Relaxed surfaces of RbSc7Ta2O2B16 (R-3m)

Miller indices refer to the conventional cell with roughly a = 3.1 Å, c = 102.6 Å. A slab's termination, or an adsorbate's site, needn't be the most stable one. Unless it was free, the lattice is the bulk crystal's, which may come from another functional.

A (0001) slab (32 B, 4 O, 2 Rb, 14 Sc and 4 Ta atoms), relaxed in r2SCAN+rVV10 with the first 46 atoms held:
56
Lattice="3.1174 0 0 0 5.3995 0 0 0 50.2978" pbc="T T F"
B 0 0 12.972
B 0 1.8 13.042
B 1.559 2.7 12.972
B 1.559 4.5 13.042
Ta 1.559 0.9 14.685
Ta 0 3.6 14.685
B 0 0 16.345
B 1.559 2.7 16.345
B 0 1.8 16.365
B 1.559 4.5 16.365
Sc 1.559 0.9 18.092
Sc 0 3.6 18.092
B 0 0 19.864
B 0 1.8 19.866
B 1.559 2.7 19.864
B 1.559 4.5 19.866
Sc 1.559 0.9 21.618
Sc 0 3.6 21.618
B 0 0 23.388
B 0 1.8 23.387
B 1.559 2.7 23.388
B 1.559 4.5 23.387
Sc 1.559 0.9 25.149
Sc 0 3.6 25.149
B 0 0 26.91
B 0 1.8 26.91
B 1.559 2.7 26.91
B 1.559 4.5 26.91
Sc 1.559 0.9 28.68
Sc 0 3.6 28.68
B 0 0 30.432
B 0 1.8 30.434
B 1.559 2.7 30.432
B 1.559 4.5 30.434
Sc 1.559 0.9 32.206
Sc 0 3.6 32.206
B 0 0 33.933
B 1.559 2.7 33.933
B 0 1.8 33.953
B 1.559 4.5 33.953
Ta 1.559 0.9 35.613
Ta 0 3.6 35.613
B 0 0 37.256
B 0 1.8 37.326
B 1.559 2.7 37.256
B 1.559 4.5 37.326
Rb 0 0.071 8.029
O 0 1.77 10.133
O 1.559 4.533 10.068
Sc 0 3.587 11.093
Sc 1.559 0.908 11.173
Sc 1.559 0.891 39.125
Sc 0 3.612 39.204
O 0 0.03 40.165
O 1.559 2.666 40.23
Rb 0 1.729 42.269

A (1 0 -1 10) slab (64 B, 8 O, 4 Rb, 28 Sc and 8 Ta atoms), relaxed in r2SCAN+rVV10 with the first 44 atoms held:
112
Lattice="3.1174 0 0 0 35.5555 0 0 0 26.4409" pbc="T T F"
B 1.559 1.239 11.448
B 0 4.873 11.427
B 0 18.832 11.496
B 0 25.887 11.511
B 1.559 29.524 11.49
O 0 11.406 11.579
Ta 1.559 6.707 11.878
Rb 1.559 13.678 11.915
Sc 0 31.456 11.915
Ta 1.559 20.649 11.951
B 0 1.469 12.318
B 0 8.524 12.333
O 0 15.949 12.25
B 1.559 33.387 12.339
B 0 22.483 12.402
B 1.559 26.117 12.381
Sc 1.559 3.411 12.74
Sc 1.559 17.262 12.837
Sc 0 28.04 12.808
B 0 5.309 13.174
B 1.559 8.82 13.186
B 1.559 29.98 13.231
B 0 33.615 13.21
B 0 19.219 13.255
B 1.559 22.73 13.267
Sc 1.559 0 13.633
Sc 0 10.778 13.604
Sc 0 24.628 13.701
B 1.559 5.556 14.039
B 0 1.922 14.06
B 1.559 19.515 14.108
B 1.559 26.571 14.123
B 0 30.207 14.102
O 1.559 12.09 14.19
Ta 0 7.39 14.49
Rb 0 14.361 14.526
Sc 1.559 32.139 14.526
Ta 0 21.332 14.563
B 1.559 2.152 14.93
B 1.559 9.207 14.945
O 1.559 16.633 14.862
B 1.559 23.166 15.013
B 0 26.8 14.993
B 0 34.071 14.951
B 0 4.221 8.227
B 0 18.106 8.328
B 1.559 28.773 8.313
Sc 1.559 34.224 8.416
Sc 0 9.393 8.494
Sc 0 23.292 8.481
Rb 0 13.066 8.593
B 1.559 4.349 8.722
O 1.559 10.648 8.756
B 1.559 18.268 8.784
B 0 28.888 8.762
B 0 0.36 9.001
B 1.559 24.971 9.054
Sc 1.559 30.911 9.285
Ta 0 6.112 9.417
Ta 0 20.004 9.492
B 1.559 0.697 9.699
O 1.559 15.172 9.709
B 1.559 7.869 9.768
B 1.559 21.807 9.828
B 0 25.322 9.761
B 0 32.744 9.773
Sc 0 2.66 10.055
Sc 0 16.369 10.13
Sc 1.559 27.261 10.144
B 1.559 4.627 10.552
B 0 8.203 10.571
B 0 22.051 10.648
B 0 29.321 10.608
B 1.559 32.951 10.595
B 1.559 18.541 10.667
Sc 1.559 10.119 11.016
Sc 1.559 23.907 11.15
Sc 0 34.847 11.085
Sc 0 4.132 15.291
Sc 0 17.92 15.424
Sc 1.559 28.748 15.355
B 1.559 5.988 15.793
B 0 9.498 15.774
B 0 30.644 15.846
B 1.559 34.273 15.833
B 1.559 19.836 15.87
B 0 23.412 15.889
Sc 0 0.778 16.297
Sc 1.559 11.67 16.311
Sc 1.559 25.379 16.386
B 0 6.232 16.612
B 1.559 2.717 16.68
O 0 12.867 16.732
B 0 20.17 16.673
B 0 27.342 16.742
B 1.559 30.851 16.668
Ta 1.559 8.035 16.949
Ta 1.559 21.927 17.024
Sc 0 32.684 17.155
B 0 3.068 17.387
B 1.559 27.679 17.44
B 0 9.771 17.656
O 0 17.391 17.685
B 0 23.69 17.719
B 1.559 34.707 17.679
Rb 1.559 14.973 17.847
Sc 1.559 18.646 17.947
Sc 1.559 4.747 17.96
Sc 0 29.371 18.024
B 1.559 9.933 18.113
B 0 34.822 18.128
B 1.559 23.818 18.214

A (10-14) slab (64 B, 8 O, 4 Rb, 28 Sc and 8 Ta atoms), relaxed in r2SCAN+rVV10 with the first 52 atoms held:
112
Lattice="3.1174 0 0 0 34.5857 0 0 0 29.3639" pbc="T T F"
B 0 1.377 12.261
Ta 1.559 10.126 12.25
B 1.559 25.361 12.466
Sc 1.559 6.738 12.605
B 0 32.459 12.628
O 0 14.817 12.664
B 1.559 22.006 12.817
Sc 1.559 3.231 12.972
B 0 11.854 12.974
B 0 28.956 12.994
B 0 8.549 13.32
Rb 1.559 17.012 13.339
Sc 1.559 34.305 13.339
B 0 25.475 13.359
B 0 5.067 13.685
B 0 22.17 13.704
Sc 1.559 30.793 13.707
B 1.559 12.018 13.862
O 0 19.207 14.015
B 0 1.565 14.051
Sc 1.559 27.286 14.074
B 1.559 8.663 14.213
Ta 1.559 23.898 14.429
B 0 32.647 14.418
B 1.559 5.163 14.579
Sc 0 13.89 14.571
Sc 1.559 20.415 14.793
B 0 29.142 14.785
B 1.559 1.657 14.946
Ta 0 10.407 14.935
B 0 25.642 15.151
Sc 0 7.019 15.29
O 1.559 15.098 15.349
B 1.559 32.74 15.313
B 0 22.287 15.502
Sc 0 3.512 15.657
B 1.559 12.135 15.659
B 1.559 29.237 15.679
Sc 0 0 16.025
B 1.559 8.83 16.005
Rb 0 17.293 16.025
B 1.559 25.756 16.044
B 1.559 5.348 16.37
B 1.559 22.451 16.39
Sc 0 31.074 16.392
B 0 12.298 16.547
B 1.559 1.846 16.736
O 1.559 19.488 16.7
Sc 0 27.567 16.759
B 0 8.944 16.898
Ta 0 24.179 17.114
B 1.559 32.928 17.103
B 0 8.132 8.293
B 1.559 8.203 8.792
Sc 0 13.271 9.304
B 0 32.205 9.365
Ta 0 9.871 9.716
B 0 28.543 9.746
O 1.559 14.474 9.752
B 1.559 32.261 9.835
Sc 0 6.403 9.91
Rb 0 16.893 9.96
B 1.559 28.588 10.22
Sc 0 2.966 10.345
B 1.559 11.569 10.33
B 0 21.907 10.473
B 1.559 8.253 10.635
Sc 0 34.165 10.654
B 1.559 22.006 10.944
B 1.559 4.763 11.028
Sc 0 30.524 11.018
B 0 11.785 11.177
B 1.559 1.336 11.401
O 1.559 18.808 11.381
Sc 0 26.92 11.416
B 0 8.374 11.526
B 1.559 32.411 11.726
B 0 4.874 11.89
Sc 1.559 13.621 11.91
Ta 0 23.63 11.911
Sc 0 19.925 11.98
B 1.559 28.843 12.102
B 0 5.461 17.262
Sc 1.559 14.38 17.384
Ta 1.559 10.674 17.453
Sc 0 20.683 17.454
B 1.559 29.431 17.474
B 0 1.894 17.638
B 1.559 25.93 17.838
Sc 1.559 7.385 17.947
O 0 15.497 17.982
B 0 32.969 17.963
B 1.559 22.52 18.186
Sc 1.559 3.781 18.346
B 0 29.541 18.336
B 0 12.298 18.42
Sc 1.559 0.14 18.71
B 0 26.052 18.729
B 1.559 12.397 18.891
B 0 22.735 19.034
Sc 1.559 31.338 19.019
B 0 5.716 19.144
Rb 1.559 17.412 19.404
B 0 2.044 19.529
Sc 1.559 27.902 19.454
B 1.559 5.762 19.618
O 0 19.83 19.612
Ta 1.559 24.434 19.648
B 1.559 2.099 19.998
Sc 1.559 21.034 20.06
B 0 26.102 20.572
B 1.559 26.172 21.071

A (10-17) slab (64 B, 8 O, 4 Rb, 28 Sc and 8 Ta atoms), relaxed in r2SCAN+rVV10 with the first 63 atoms held:
112
Lattice="3.1174 0 0 -1.5587 34.9699 0 0 0 30.5723" pbc="T T F"
B 0 31.455 12.505
Rb 1.559 15.783 12.631
B 0 20.954 12.598
Sc 1.559 26.083 12.574
Sc 1.559 5.483 12.687
B 0 10.612 12.663
B 0 0.111 12.756
O 0 18.023 13.135
B 0 27.988 13.14
Ta 1.559 22.732 13.188
Sc 1.559 2.014 13.322
B 0 7.344 13.261
B 1.559 31.616 13.39
B 1.559 10.843 13.535
Sc 1.559 19.287 13.819
B 0 24.527 13.774
B 0 3.9 13.892
B 1.559 28.152 14.025
Sc 0 33.511 13.958
B 1.559 7.525 14.143
Sc 0 12.764 14.098
B 0 21.209 14.382
B 0 0.436 14.526
Sc 0 30.038 14.594
Ta 0 9.32 14.729
B 1.559 24.708 14.656
B 1.559 4.064 14.777
O 1.559 14.029 14.782
Sc 0 26.569 15.23
B 1.559 31.941 15.161
Sc 0 5.969 15.343
B 1.559 11.098 15.318
Rb 0 16.269 15.286
B 1.559 21.44 15.254
B 1.559 0.597 15.412
O 1.559 18.509 15.791
Ta 0 23.218 15.843
B 1.559 28.475 15.796
B 1.559 7.83 15.917
Sc 0 2.501 15.978
B 0 32.103 16.046
B 0 11.33 16.191
B 1.559 25.013 16.43
B 1.559 4.386 16.547
Sc 0 19.774 16.474
Sc 1.559 33.997 16.614
B 0 28.638 16.68
B 0 8.012 16.798
Sc 1.559 13.251 16.754
B 1.559 21.695 17.037
B 1.559 0.922 17.182
B 0 25.195 17.311
Sc 1.559 30.524 17.25
B 0 4.55 17.432
Ta 1.559 9.806 17.385
O 0 14.515 17.437
B 0 32.427 17.816
Rb 1.559 16.755 17.942
B 0 21.926 17.91
Sc 1.559 27.056 17.885
Sc 1.559 6.455 17.998
B 0 11.585 17.974
B 0 1.083 18.067
B 0 6.553 8.282
B 1.559 6.653 8.779
Sc 0 11.734 8.895
O 1.559 12.973 9.238
Rb 0 15.407 9.392
Ta 0 8.379 9.588
Sc 0 4.947 10.029
B 1.559 10.115 10.062
B 1.559 31.112 10.155
O 1.559 17.629 10.499
B 1.559 6.843 10.616
B 0 31.202 10.622
Sc 0 1.549 10.724
B 1.559 27.54 10.778
B 0 10.394 10.882
Sc 0 18.729 11.16
B 1.559 3.392 11.267
B 0 27.611 11.259
Sc 1.559 33.16 11.296
B 0 7.032 11.493
Sc 1.559 12.285 11.46
B 1.559 0.001 11.901
B 1.559 20.728 11.921
Sc 1.559 29.572 11.937
B 0 3.569 12.117
Ta 1.559 8.836 12.126
O 0 13.553 12.063
Ta 1.559 23.706 18.417
B 1.559 11.639 18.543
B 0 28.965 18.459
Sc 1.559 2.964 18.636
O 0 19.09 18.553
B 1.559 32.536 18.672
Sc 1.559 20.317 19.058
B 0 25.495 19.069
B 0 4.927 19.312
B 1.559 29.141 19.308
Sc 0 34.348 19.276
B 0 22.176 19.724
B 1.559 4.994 19.796
B 1.559 25.674 19.95
Sc 0 30.986 19.852
B 0 1.336 19.95
B 1.559 1.427 20.417
B 1.559 22.435 20.47
Sc 0 27.569 20.543
Ta 0 24.119 20.962
B 1.559 25.849 21.802
B 0 25.925 22.296

A (01-12) slab (64 B, 8 O, 4 Rb, 28 Sc and 8 Ta atoms), relaxed in r2SCAN+rVV10 with the first 42 atoms held:
112
Lattice="3.1174 0 0 0 34.4449 0 0 0 26.4998" pbc="T T F"
B 0 28.979 11.269
Sc 1.559 13.805 11.376
B 0 32.498 11.453
B 0 1.571 11.637
O 1.559 19.144 11.655
B 0 5.088 11.821
B 1.559 22.12 11.811
B 0 8.584 12.004
B 1.559 25.438 11.984
B 0 11.902 12.177
B 1.559 28.934 12.167
O 0 14.878 12.333
B 1.559 32.451 12.351
B 1.559 1.523 12.535
Sc 0 20.216 12.612
B 1.559 5.043 12.72
Ta 0 23.713 12.795
B 1.559 8.557 12.903
Sc 0 27.115 12.973
B 1.559 11.926 13.08
Sc 0 30.636 13.158
Rb 1.559 16.94 13.342
Sc 0 34.163 13.342
Sc 0 3.244 13.527
B 1.559 21.955 13.605
Sc 0 6.765 13.711
B 1.559 25.324 13.781
Ta 0 10.167 13.889
B 1.559 28.838 13.965
Sc 0 13.664 14.072
B 1.559 32.357 14.149
B 1.559 1.43 14.333
O 0 19.003 14.351
B 1.559 4.947 14.517
B 0 21.978 14.507
B 1.559 8.443 14.7
B 0 25.297 14.681
B 1.559 11.761 14.873
B 0 28.793 14.863
O 1.559 14.737 15.029
B 0 32.31 15.047
B 0 1.382 15.232
Rb 1.559 19.75 6.706
Sc 0 0.024 7.952
Sc 0 3.545 8.174
Sc 0 7.034 8.37
B 1.559 22.297 8.538
Ta 0 10.413 8.709
Sc 0 13.757 8.713
B 1.559 25.495 8.7
O 0 19.327 8.938
B 1.559 29.077 8.882
B 1.559 32.93 8.862
B 1.559 1.775 8.959
B 1.559 5.244 9.135
B 0 22.3 9.074
B 0 25.48 9.238
B 1.559 8.731 9.317
O 1.559 14.852 9.365
B 0 29.082 9.371
B 1.559 11.953 9.507
B 0 32.726 9.618
B 0 1.713 9.809
Sc 1.559 20.217 9.861
B 0 5.202 10.005
B 0 8.669 10.217
Rb 0 17.012 10.194
Ta 1.559 23.824 10.176
Sc 1.559 27.232 10.286
B 0 12.075 10.394
Sc 1.559 30.904 10.389
Sc 1.559 34.376 10.69
Sc 1.559 3.402 10.816
B 0 22.091 10.933
Sc 1.559 6.912 11.003
B 0 25.471 11.093
Ta 1.559 10.282 11.224
Sc 1.559 20.127 15.306
B 0 4.904 15.411
Ta 1.559 23.604 15.457
B 0 8.395 15.585
Sc 1.559 26.964 15.678
B 0 11.784 15.751
Sc 1.559 30.434 15.806
Sc 1.559 33.889 16.101
Sc 1.559 3.104 16.2
B 0 21.826 16.287
Sc 1.559 6.653 16.401
Ta 1.559 10.025 16.477
Rb 0 16.958 16.521
B 0 25.209 16.466
B 0 28.657 16.682
Sc 1.559 13.8 16.948
B 0 32.077 16.88
B 0 1.257 17.127
B 1.559 21.962 17.168
B 0 4.821 17.31
B 0 8.405 17.44
O 1.559 19.1 17.393
B 1.559 25.154 17.361
B 1.559 28.596 17.536
B 1.559 1.248 17.614
B 0 11.624 17.573
O 0 14.695 17.62
B 1.559 31.875 17.641
B 1.559 4.807 17.807
B 1.559 8.393 17.981
Sc 0 20.2 17.989
Ta 0 23.479 17.984
B 1.559 11.576 18.07
Sc 0 26.842 18.318
Sc 0 30.341 18.549

A (10-11) slab (64 B, 8 O, 4 Rb, 28 Sc and 8 Ta atoms), relaxed in r2SCAN+rVV10 with the first 67 atoms held:
112
Lattice="3.1174 0 0 -1.5587 34.4096 0 0 0 30.7533" pbc="T T F"
O 1.559 19.375 12.173
Sc 1.559 14.031 12.313
Ta 1.559 10.531 12.404
Sc 1.559 7.125 12.493
Sc 1.559 3.6 12.585
Sc 1.559 0.071 12.678
Sc 0 30.95 12.77
Sc 0 27.426 12.862
Sc 0 20.519 13.043
Ta 0 24.02 12.951
O 0 15.175 13.183
B 0 8.875 13.348
B 0 12.197 13.261
B 0 5.376 13.439
B 0 1.855 13.531
B 1.559 32.744 13.623
B 1.559 29.221 13.716
B 1.559 25.703 13.808
B 1.559 22.331 13.896
Rb 1.559 17.311 14.027
B 1.559 8.919 14.247
B 1.559 12.291 14.159
B 1.559 5.401 14.339
B 1.559 1.878 14.431
B 0 32.766 14.523
B 0 29.246 14.615
B 0 25.746 14.707
B 0 22.425 14.794
O 0 19.446 14.872
Sc 0 14.102 15.011
Ta 0 10.601 15.103
Sc 0 7.196 15.192
Sc 0 3.671 15.284
Sc 0 0.141 15.377
Sc 1.559 31.021 15.469
Sc 1.559 27.496 15.561
Sc 1.559 20.59 15.742
Ta 1.559 24.091 15.65
O 1.559 15.246 15.882
B 1.559 8.946 16.047
B 1.559 12.267 15.96
B 1.559 5.446 16.138
B 1.559 1.926 16.23
B 0 32.814 16.322
B 0 29.291 16.414
B 0 25.773 16.507
B 0 22.401 16.595
Rb 0 17.381 16.726
B 0 8.989 16.946
B 0 12.361 16.857
B 0 5.471 17.038
B 0 1.948 17.13
B 1.559 32.837 17.222
B 1.559 29.316 17.314
B 1.559 25.817 17.406
B 1.559 22.495 17.492
O 1.559 19.517 17.57
Sc 1.559 14.173 17.71
Ta 1.559 10.672 17.802
Sc 1.559 7.267 17.891
Sc 1.559 3.742 17.983
Sc 1.559 0.212 18.075
Sc 0 31.092 18.168
Ta 0 24.161 18.349
Sc 0 27.567 18.26
Sc 0 20.661 18.441
O 0 15.317 18.581
B 0 8.858 8.292
B 1.559 8.882 8.796
Sc 0 13.92 9.712
Sc 0 6.999 9.774
Sc 0 3.489 9.891
Ta 0 10.467 9.851
O 1.559 15.062 10.254
B 1.559 8.792 10.646
B 1.559 12.115 10.593
Rb 0 17.697 10.67
B 1.559 5.298 10.763
B 1.559 1.987 10.918
B 0 32.663 11.209
B 0 29.142 11.304
B 0 22.454 11.425
B 0 8.842 11.541
B 0 12.26 11.453
B 0 5.327 11.618
B 0 1.865 11.691
B 1.559 32.692 11.709
B 1.559 29.124 11.798
B 1.559 22.543 11.91
B 0 12.148 18.844
B 0 1.943 18.974
B 0 5.566 18.962
B 1.559 29.371 19.122
B 1.559 32.875 19.051
B 1.559 25.854 19.211
B 1.559 12.239 19.33
B 1.559 22.434 19.301
B 1.559 5.561 19.454
B 1.559 1.82 19.744
B 0 32.882 19.903
B 0 29.419 19.988
Rb 1.559 16.997 20.081
B 0 25.902 20.107
B 0 22.579 20.161
O 0 19.632 20.497
Sc 0 0.315 20.77
Sc 1.559 31.163 20.821
Ta 1.559 24.23 20.903
Sc 1.559 20.774 21.042
Sc 1.559 27.693 20.974
B 0 25.815 21.956
B 1.559 25.845 22.46
